Relaxed surfaces of YCa3Te4 (R-3m)

Miller indices refer to the conventional cell with roughly a = 4.4 Å, c = 43.4 Å. A slab's termination, or an adsorbate's site, needn't be the most stable one. Unless it was free, the lattice is the bulk crystal's, which may come from another functional.

A (01-18) slab (9 Ca, 12 Te and 3 Y atoms), relaxed in RPBE:
24
Lattice="4.5116 0 0 0 18.1698 0 0 0 21.7868" pbc="T T F"
Te 0 4.655 7.463
Te 0 0.035 7.571
Te 0 9.26 7.599
Ca 2.256 2.363 7.719
Ca 2.256 6.947 7.676
Te 0 13.566 7.673
Ca 2.256 15.928 7.844
Y 2.256 11.355 8.109
Te 2.256 7.007 10.722
Te 2.256 2.43 10.841
Ca 0 4.738 10.788
Ca 0 0.123 10.893
Y 0 9.208 10.893
Te 2.256 15.985 10.946
Ca 0 13.678 10.999
Te 2.256 11.409 11.064
Y 2.256 7.061 13.678
Ca 2.256 2.488 13.943
Te 0 4.85 14.114
Ca 2.256 11.469 14.111
Ca 2.256 16.052 14.067
Te 0 0.211 14.216
Te 0 9.156 14.187
Te 0 13.761 14.324

A (01-18) slab with H added as an adsorbate (18 Ca, 1 H, 24 Te and 6 Y atoms), relaxed in RPBE with the first 32 atoms held:
49
Lattice="9.0231 0 0 0 18.1698 0 0 0 21.7868" pbc="T T F"
Te 0 4.655 6.213
Te 4.512 4.655 6.213
Te 0 0.035 6.321
Te 4.512 0.035 6.321
Te 0 9.26 6.349
Te 4.512 9.26 6.349
Ca 2.256 6.947 6.426
Ca 6.767 6.947 6.426
Te 0 13.566 6.423
Te 4.512 13.566 6.423
Ca 2.256 2.363 6.469
Ca 6.767 2.363 6.469
Ca 2.256 15.928 6.594
Ca 6.767 15.928 6.594
Y 2.256 11.355 6.859
Y 6.767 11.355 6.859
Ca 0 4.738 9.538
Ca 4.512 4.738 9.538
Te 2.256 7.007 9.472
Te 6.767 7.007 9.472
Ca 0 0.123 9.643
Ca 4.512 0.123 9.643
Te 2.256 2.43 9.591
Te 6.767 2.43 9.591
Y 0 9.208 9.643
Y 4.512 9.208 9.643
Ca 0 13.678 9.749
Ca 4.512 13.678 9.749
Te 2.256 15.985 9.696
Te 6.767 15.985 9.696
Te 2.256 11.409 9.814
Te 6.767 11.409 9.814
Y 6.767 7.042 12.436
Ca 6.767 2.441 12.7
Ca 2.256 2.47 12.706
Te 4.564 4.789 12.811
Te 8.971 4.788 12.811
Y 2.255 6.981 12.815
Ca 2.256 16.04 12.82
Ca 6.767 16.043 12.822
Te 4.541 9.166 12.889
Te 8.993 9.167 12.889
Ca 2.256 11.46 12.872
Ca 6.767 11.491 12.88
Te 0.006 0.186 12.962
Te 4.505 0.186 12.962
Te 0.003 13.752 13.069
Te 4.509 13.752 13.069
H 2.253 6.937 14.795

A (01-18) slab with H added as an adsorbate (18 Ca, 1 H, 24 Te and 6 Y atoms), relaxed in RPBE with the first 32 atoms held:
49
Lattice="9.0231 0 0 0 18.1698 0 0 0 21.7868" pbc="T T F"
Te 0 4.655 6.213
Te 4.512 4.655 6.213
Te 0 0.035 6.321
Te 4.512 0.035 6.321
Te 0 9.26 6.349
Te 4.512 9.26 6.349
Ca 2.256 6.947 6.426
Ca 6.767 6.947 6.426
Te 0 13.566 6.423
Te 4.512 13.566 6.423
Ca 2.256 2.363 6.469
Ca 6.767 2.363 6.469
Ca 2.256 15.928 6.594
Ca 6.767 15.928 6.594
Y 2.256 11.355 6.859
Y 6.767 11.355 6.859
Ca 0 4.738 9.538
Ca 4.512 4.738 9.538
Te 2.256 7.007 9.472
Te 6.767 7.007 9.472
Ca 0 0.123 9.643
Ca 4.512 0.123 9.643
Te 2.256 2.43 9.591
Te 6.767 2.43 9.591
Y 0 9.208 9.643
Y 4.512 9.208 9.643
Ca 0 13.678 9.749
Ca 4.512 13.678 9.749
Te 2.256 15.985 9.696
Te 6.767 15.985 9.696
Te 2.256 11.409 9.814
Te 6.767 11.409 9.814
Y 1.806 7.034 12.553
Y 7.217 7.034 12.553
Ca 2.367 2.435 12.695
Ca 6.657 2.435 12.695
Te 0 4.453 12.691
Te 4.512 4.914 12.82
Te 4.512 9.018 12.848
Te 0 9.58 12.789
Ca 2.202 16.062 12.825
Ca 6.821 16.062 12.825
Ca 2.375 11.534 12.883
Ca 6.648 11.534 12.883
Te 4.512 0.129 12.974
Te 0 0.189 12.956
Te 0 13.769 13.044
Te 4.512 13.828 13.104
H 0 7.028 13.65

A (01-18) slab with H added as an adsorbate (18 Ca, 1 H, 24 Te and 6 Y atoms), relaxed in RPBE with the first 32 atoms held:
49
Lattice="9.0231 0 0 0 18.1698 0 0 0 21.7868" pbc="T T F"
Te 0 4.655 6.213
Te 4.512 4.655 6.213
Te 0 0.035 6.321
Te 4.512 0.035 6.321
Te 0 9.26 6.349
Te 4.512 9.26 6.349
Ca 2.256 6.947 6.426
Ca 6.767 6.947 6.426
Te 0 13.566 6.423
Te 4.512 13.566 6.423
Ca 2.256 2.363 6.469
Ca 6.767 2.363 6.469
Ca 2.256 15.928 6.594
Ca 6.767 15.928 6.594
Y 2.256 11.355 6.859
Y 6.767 11.355 6.859
Ca 0 4.738 9.538
Ca 4.512 4.738 9.538
Te 2.256 7.007 9.472
Te 6.767 7.007 9.472
Ca 0 0.123 9.643
Ca 4.512 0.123 9.643
Te 2.256 2.43 9.591
Te 6.767 2.43 9.591
Y 0 9.208 9.643
Y 4.512 9.208 9.643
Ca 0 13.678 9.749
Ca 4.512 13.678 9.749
Te 2.256 15.985 9.696
Te 6.767 15.985 9.696
Te 2.256 11.409 9.814
Te 6.767 11.409 9.814
H 0 7.876 11.41
Y 1.918 7.356 12.434
Y 7.105 7.356 12.434
Ca 2.319 2.591 12.7
Ca 6.704 2.591 12.7
Te 4.512 5.024 12.777
Ca 2.244 16.114 12.818
Ca 6.779 16.114 12.818
Te 0 0.3 12.946
Te 0 4.899 12.86
Te 4.512 9.175 12.889
Ca 2.238 11.509 12.947
Ca 6.785 11.509 12.947
Te 4.512 0.262 12.962
Te 0 13.832 13.04
Te 4.512 13.806 13.056
Te 0 9.387 13.935

A (01-18) slab with Cl added as an adsorbate (18 Ca, 1 Cl, 24 Te and 6 Y atoms), relaxed in RPBE with the first 32 atoms held:
49
Lattice="9.0231 0 0 0 18.1698 0 0 0 21.7868" pbc="T T F"
Te 0 4.655 6.213
Te 4.512 4.655 6.213
Te 0 0.035 6.321
Te 4.512 0.035 6.321
Te 0 9.26 6.349
Te 4.512 9.26 6.349
Ca 2.256 6.947 6.426
Ca 6.767 6.947 6.426
Te 0 13.566 6.423
Te 4.512 13.566 6.423
Ca 2.256 2.363 6.469
Ca 6.767 2.363 6.469
Ca 2.256 15.928 6.594
Ca 6.767 15.928 6.594
Y 2.256 11.355 6.859
Y 6.767 11.355 6.859
Ca 0 4.738 9.538
Ca 4.512 4.738 9.538
Te 2.256 7.007 9.472
Te 6.767 7.007 9.472
Ca 0 0.123 9.643
Ca 4.512 0.123 9.643
Te 2.256 2.43 9.591
Te 6.767 2.43 9.591
Y 0 9.208 9.643
Y 4.512 9.208 9.643
Ca 0 13.678 9.749
Ca 4.512 13.678 9.749
Te 2.256 15.985 9.696
Te 6.767 15.985 9.696
Te 2.256 11.409 9.814
Te 6.767 11.409 9.814
Y 6.767 7.036 12.434
Ca 6.767 2.429 12.702
Ca 2.256 2.461 12.706
Te 4.563 4.779 12.789
Te 8.971 4.779 12.789
Ca 2.256 16.033 12.821
Ca 6.767 16.036 12.823
Te 4.537 9.158 12.862
Te 8.997 9.158 12.862
Ca 2.256 11.453 12.87
Ca 6.767 11.485 12.882
Te 0.006 0.179 12.961
Te 4.505 0.179 12.961
Y 2.256 6.958 12.951
Te 0.002 13.744 13.07
Te 4.51 13.744 13.07
Cl 2.255 6.927 15.438

A (01-18) slab with Cl added as an adsorbate (18 Ca, 1 Cl, 24 Te and 6 Y atoms), relaxed in RPBE with the first 32 atoms held:
49
Lattice="9.0231 0 0 0 18.1698 0 0 0 21.7868" pbc="T T F"
Te 0 4.655 6.213
Te 4.512 4.655 6.213
Te 0 0.035 6.321
Te 4.512 0.035 6.321
Te 0 9.26 6.349
Te 4.512 9.26 6.349
Ca 2.256 6.947 6.426
Ca 6.767 6.947 6.426
Te 0 13.566 6.423
Te 4.512 13.566 6.423
Ca 2.256 2.363 6.469
Ca 6.767 2.363 6.469
Ca 2.256 15.928 6.594
Ca 6.767 15.928 6.594
Y 2.256 11.355 6.859
Y 6.767 11.355 6.859
Ca 0 4.738 9.538
Ca 4.512 4.738 9.538
Te 2.256 7.007 9.472
Te 6.767 7.007 9.472
Ca 0 0.123 9.643
Ca 4.512 0.123 9.643
Te 2.256 2.43 9.591
Te 6.767 2.43 9.591
Y 0 9.208 9.643
Y 4.512 9.208 9.643
Ca 0 13.678 9.749
Ca 4.512 13.678 9.749
Te 2.256 15.985 9.696
Te 6.767 15.985 9.696
Te 2.256 11.409 9.814
Te 6.767 11.409 9.814
Y 6.767 7.044 12.445
Y 2.256 7.074 12.442
Ca 2.256 2.478 12.704
Ca 6.767 2.476 12.704
Te 0.004 4.851 12.85
Te 4.508 4.851 12.85
Ca 2.256 16.049 12.836
Ca 6.767 16.077 12.841
Te 0.005 0.231 12.948
Te 4.507 0.231 12.948
Te 4.53 9.148 12.854
Te 9.004 9.148 12.854
Ca 6.767 11.522 12.915
Te 4.546 13.815 12.989
Te 8.989 13.815 12.989
Ca 2.256 11.575 13.559
Cl 2.256 11.24 16.023

A (01-18) slab (18 Ca, 24 Te and 6 Y atoms), relaxed in RPBE with the first 32 atoms held:
48
Lattice="9.0231 0 0 0 18.1698 0 0 0 21.7868" pbc="T T F"
Te 0 4.655 6.213
Te 4.512 4.655 6.213
Te 0 0.035 6.321
Te 4.512 0.035 6.321
Te 0 9.26 6.349
Te 4.512 9.26 6.349
Ca 2.256 6.947 6.426
Ca 6.767 6.947 6.426
Te 0 13.566 6.423
Te 4.512 13.566 6.423
Ca 2.256 2.363 6.469
Ca 6.767 2.363 6.469
Ca 2.256 15.928 6.594
Ca 6.767 15.928 6.594
Y 2.256 11.355 6.859
Y 6.767 11.355 6.859
Ca 0 4.738 9.538
Ca 4.512 4.738 9.538
Te 2.256 7.007 9.472
Te 6.767 7.007 9.472
Ca 0 0.123 9.643
Ca 4.512 0.123 9.643
Te 2.256 2.43 9.591
Te 6.767 2.43 9.591
Y 0 9.208 9.643
Y 4.512 9.208 9.643
Ca 0 13.678 9.749
Ca 4.512 13.678 9.749
Te 2.256 15.985 9.696
Te 6.767 15.985 9.696
Te 2.256 11.409 9.814
Te 6.767 11.409 9.814
Y 2.256 7.049 12.434
Y 6.767 7.053 12.434
Ca 2.256 2.487 12.695
Ca 6.767 2.484 12.695
Ca 2.256 16.047 12.818
Ca 6.767 16.049 12.818
Te 4.512 4.842 12.868
Te 9.022 4.842 12.868
Te 0.002 9.15 12.94
Te 4.509 9.15 12.94
Ca 2.256 11.461 12.865
Ca 6.767 11.456 12.864
Te 0.001 0.206 12.968
Te 4.511 0.206 12.968
Te 4.513 13.754 13.074
Te 9.022 13.754 13.074
